Relaxed crystal structures

KTi2F7 (I4/mmm), relaxed in r2SCAN:
{"group": "I4/mmm", "cell": {"a": 4.026, "c": 15.657}, "sites": [["K", "2b", 0, 0, 0.5], ["Ti", "4e", 0, 0, 0.1361], ["F", "2a", 0, 0, 0], ["F", "8g", 0, 0.5, 0.1144], ["F", "4e", 0, 0, 0.2492]]}

K2Ti3F10 (I4/mmm), relaxed in r2SCAN+U:
{"group": "I4/mmm", "cell": {"a": 4.094, "c": 24.025}, "sites": [["K", "4e", 0, 0, 0.4105], ["Ti", "2a", 0, 0, 0], ["Ti", "4e", 0, 0, 0.1769], ["F", "4c", 0, 0.5, 0], ["F", "4e", 0, 0, 0.0908], ["F", "8g", 0, 0.5, 0.1624], ["F", "4e", 0, 0, 0.2511]]}

KTi2F7 (Amm2), relaxed in r2SCAN+U:
{"group": "Amm2", "cell": {"a": 7.653, "b": 5.524, "c": 5.81}, "sites": [["K", "2a", 0, 0, 0], ["Ti", "4c", 0.2837, 0, 0.4946], ["F", "2a", 0, 0, 0.4975], ["F", "4e", 0.5, 0.2052, 0.4894], ["F", "8f", 0.2248, 0.246, 0.7465]]}

KTi2F7 (Fmmm), relaxed in r2SCAN+U:
{"group": "Fmmm", "cell": {"a": 5.318, "b": 5.873, "c": 15.121}, "sites": [["K", "4b", 0, 0, 0.5], ["Ti", "8i", 0, 0, 0.1484], ["F", "4a", 0, 0, 0], ["F", "16j", 0.25, 0.25, 0.1166], ["F", "8d", 0.25, 0, 0.25]]}

K2Ti4F13 (Fmmm), relaxed in r2SCAN+U:
{"group": "Fmmm", "cell": {"a": 5.694, "b": 5.783, "c": 32.009}, "sites": [["K", "8i", 0, 0, 0.3723], ["Ti", "8i", 0, 0, 0.0624], ["Ti", "8i", 0, 0, 0.1949], ["F", "4a", 0, 0, 0], ["F", "8i", 0, 0, 0.129], ["F", "8i", 0, 0, 0.2505], ["F", "16j", 0.25, 0.25, 0.0683], ["F", "16j", 0.25, 0.25, 0.1837]]}

KTi2F6 (P4/nmm), relaxed in r2SCAN+U:
{"group": "P4/nmm", "origin": 2, "cell": {"a": 5.785, "c": 8.191}, "sites": [["K", "2a", 0.75, 0.25, 0], ["Ti", "2c", 0.25, 0.25, 0.2548], ["Ti", "2c", 0.25, 0.25, 0.7411], ["F", "2c", 0.25, 0.25, 0.5126], ["F", "2c", 0.25, 0.25, 0.9865], ["F", "8j", 0.5032, 0.5032, 0.2337]]}

K2Ti3F11 (Amm2), relaxed in r2SCAN+U:
{"group": "Amm2", "cell": {"a": 4.047, "b": 8.156, "c": 16.258}, "sites": [["K", "4e", 0.5, 0.269, 0.009], ["Ti", "2a", 0, 0, 0.8672], ["Ti", "2a", 0, 0, 0.3665], ["Ti", "2a", 0, 0, 0.1242], ["F", "2a", 0, 0, -0.0061], ["F", "2a", 0, 0, 0.7581], ["F", "2a", 0, 0, 0.4829], ["F", "2a", 0, 0, 0.2489], ["F", "2b", 0.5, 0, 0.8869], ["F", "2b", 0.5, 0, 0.3739], ["F", "2b", 0.5, 0, 0.1164], ["F", "4d", 0, 0.2518, 0.8797], ["F", "4d", 0, 0.2265, 0.1104]]}

K2Ti3F11 (Pmm2), relaxed in r2SCAN+U:
{"group": "Pmm2", "cell": {"a": 4.039, "b": 8.163, "c": 8.034}, "sites": [["K", "2g", 0, 0.2836, 0], ["Ti", "1c", 0.5, 0, 0.2326], ["Ti", "1c", 0.5, 0, 0.721], ["Ti", "1d", 0.5, 0.5, 0.6968], ["F", "1a", 0, 0, 0.2174], ["F", "1a", 0, 0, 0.7411], ["F", "1b", 0, 0.5, 0.7286], ["F", "1c", 0.5, 0, 0.4842], ["F", "1c", 0.5, 0, 0.9642], ["F", "1d", 0.5, 0.5, 0.4741], ["F", "1d", 0.5, 0.5, 0.9421], ["F", "2h", 0.5, 0.225, 0.2003], ["F", "2h", 0.5, 0.246, 0.7332]]}

K2Ti3F12 (I4mm), relaxed in r2SCAN+U:
{"group": "I4mm", "cell": {"a": 5.779, "c": 16.003}, "sites": [["K", "4b", 0, 0.5, 0.006], ["Ti", "2a", 0, 0, 0.86], ["Ti", "2a", 0, 0, 0.3692], ["Ti", "2a", 0, 0, 0.125], ["F", "2a", 0, 0, -0.0094], ["F", "2a", 0, 0, 0.7499], ["F", "2a", 0, 0, 0.4836], ["F", "2a", 0, 0, 0.2443], ["F", "8c", 0.2507, 0.2507, 0.8752], ["F", "8c", 0.2217, 0.2217, 0.1101]]}

KTi2F7 (P4/m), relaxed in r2SCAN+U:
{"group": "P4/m", "cell": {"a": 8.842, "c": 4.019}, "sites": [["K", "1a", 0, 0, 0], ["K", "1c", 0.5, 0.5, 0], ["Ti", "4k", 0.113, 0.3067, 0.5], ["F", "2f", 0, 0.5, 0.5], ["F", "4j", 0.1007, 0.293, 0], ["F", "4k", 0.0858, 0.8051, 0.5], ["F", "4k", 0.3043, 0.3839, 0.5]]}

KTi2F6 (P4/nmm), relaxed in r2SCAN:
{"group": "P4/nmm", "origin": 2, "cell": {"a": 5.756, "c": 8.106}, "sites": [["K", "2a", 0.75, 0.25, 0], ["Ti", "2c", 0.25, 0.25, 0.2546], ["Ti", "2c", 0.25, 0.25, 0.7395], ["F", "2c", 0.25, 0.25, 0.5057], ["F", "2c", 0.25, 0.25, 0.9903], ["F", "8j", 0.4995, 0.4995, 0.2359]]}

KTi2F6 (P-1), relaxed in r2SCAN+U:
{"group": "P-1", "cell": {"a": 4.005, "b": 12.939, "c": 12.959, "alpha": 90.12, "beta": 90.41, "gamma": 90.05}, "sites": [["K", "1a", 0, 0, 0], ["K", "2i", 0.0028, 0.3431, 0.8133], ["K", "2i", 0.01, 0.8129, 0.6567], ["Ti", "1e", 0.5, 0.5, 0], ["Ti", "1f", 0.5, 0, 0.5], ["Ti", "2i", 0.4893, 0.2141, 0.0757], ["Ti", "2i", 0.4907, 0.4254, 0.2913], ["Ti", "2i", 0.4976, 0.0755, 0.7873], ["Ti", "2i", 0.4987, 0.291, 0.5745], ["F", "1b", 0, 0, 0.5], ["F", "1c", 0, 0.5, 0], ["F", "2i", 0.001, 0.7135, 0.4229], ["F", "2i", 0.0034, 0.921, 0.2073], ["F", "2i", 0.0091, 0.792, 0.9239], ["F", "2i", 0.0097, 0.5778, 0.7137], ["F", "2i", 0.4852, 0.5739, 0.3467], ["F", "2i", 0.4867, 0.3428, 0.9848], ["F", "2i", 0.4884, 0.9869, 0.6564], ["F", "2i", 0.4891, 0.1566, 0.491], ["F", "2i", 0.4888, 0.2767, 0.2241], ["F", "2i", 0.4928, 0.3465, 0.4269], ["F", "2i", 0.4938, 0.5082, 0.1566], ["F", "2i", 0.494, 0.9326, 0.8616], ["F", "2i", 0.4969, 0.1376, 0.9346], ["F", "2i", 0.4971, 0.2241, 0.7213]]}
